Relaxed crystal structures

Tl2HfSe3 (P21/m), relaxed in PBE:
{"group": "P2_1/m", "cell": {"a": 8.253, "b": 3.941, "c": 11.015, "beta": 97.15}, "sites": [["Tl", "2e", 0.0614, 0.25, 0.1573], ["Tl", "2e", 0.7424, 0.25, 0.4871], ["Hf", "2e", 0.411, 0.25, 0.8379], ["Se", "2e", 0.1345, 0.25, 0.6968], ["Se", "2e", 0.4498, 0.25, 0.2805], ["Se", "2e", 0.689, 0.25, 0.015]]}

SrHfSe3 (Pnma), relaxed in PBE:
{"group": "Pnma", "cell": {"a": 9.064, "b": 3.967, "c": 14.591}, "sites": [["Sr", "4c", 0.4439, 0.25, 0.8214], ["Hf", "4c", 0.17, 0.25, 0.0561], ["Se", "4c", 0.2876, 0.25, 0.2173], ["Se", "4c", 0.1613, 0.25, 0.4869], ["Se", "4c", 0.0172, 0.25, 0.8936]]}

TlCuHfSe3 (Cmcm), relaxed in PBE:
{"group": "Cmcm", "cell": {"a": 3.861, "b": 14.949, "c": 10.16}, "sites": [["Tl", "4c", 0, 0.752, 0.25], ["Cu", "4c", 0, 0.4648, 0.25], ["Hf", "4a", 0, 0, 0], ["Se", "8f", 0, 0.377, 0.0492], ["Se", "4c", 0, 0.0664, 0.25]]}

CsCuHfTe3 (Cmcm), relaxed in PBE:
{"group": "Cmcm", "cell": {"a": 4.166, "b": 17.443, "c": 10.952}, "sites": [["Cs", "4c", 0, 0.7493, 0.25], ["Cu", "4c", 0, 0.4705, 0.25], ["Hf", "4a", 0, 0, 0], ["Te", "8f", 0, 0.3873, 0.0523], ["Te", "4c", 0, 0.0621, 0.25]]}

CsCuHfSe3 (Cmcm), relaxed in PBE:
{"group": "Cmcm", "cell": {"a": 3.926, "b": 16.292, "c": 10.236}, "sites": [["Cs", "4c", 0, 0.7464, 0.25], ["Cu", "4c", 0, 0.4683, 0.25], ["Hf", "4a", 0, 0, 0], ["Se", "8f", 0, 0.3889, 0.0499], ["Se", "4c", 0, 0.059, 0.25]]}

HfGeTe4 (Cmc21), relaxed in PBE:
{"group": "Cmc2_1", "cell": {"a": 4.023, "b": 17.201, "c": 11.1}, "sites": [["Hf", "4a", 0, 0.3425, 0.25], ["Ge", "4a", 0, 0.2295, 0.4392], ["Te", "4a", 0, 0.7256, 0.1758], ["Te", "4a", 0, 0.3736, 0.9778], ["Te", "4a", 0, 0.9678, 0.2178], ["Te", "4a", 0, 0.8914, 0.4369]]}

HfIrAs (F-43m), relaxed in PBE:
{"group": "F-43m", "cell": {"a": 6.141}, "sites": [["Hf", "4a", 0, 0, 0], ["Ir", "4c", 0.25, 0.25, 0.25], ["As", "4b", 0.5, 0.5, 0.5]]}

HfRhAs (F-43m), relaxed in PBE:
{"group": "F-43m", "cell": {"a": 6.086}, "sites": [["Hf", "4a", 0, 0, 0], ["Rh", "4c", 0.25, 0.25, 0.25], ["As", "4b", 0.5, 0.5, 0.5]]}

HfNiSn (F-43m), relaxed in PBE:
{"group": "F-43m", "cell": {"a": 6.123}, "sites": [["Hf", "4a", 0, 0, 0], ["Ni", "4c", 0.25, 0.25, 0.25], ["Sn", "4b", 0.5, 0.5, 0.5]]}

MgHfPt2Sb2 (I-42d), relaxed in PBE:
{"group": "I-42d", "cell": {"a": 6.38, "c": 12.81}, "sites": [["Hf", "4a", 0, 0, 0], ["Mg", "4b", 0, 0, 0.5], ["Pt", "8d", 0.2364, 0.25, 0.125], ["Sb", "8c", 0, 0, 0.2551]]}
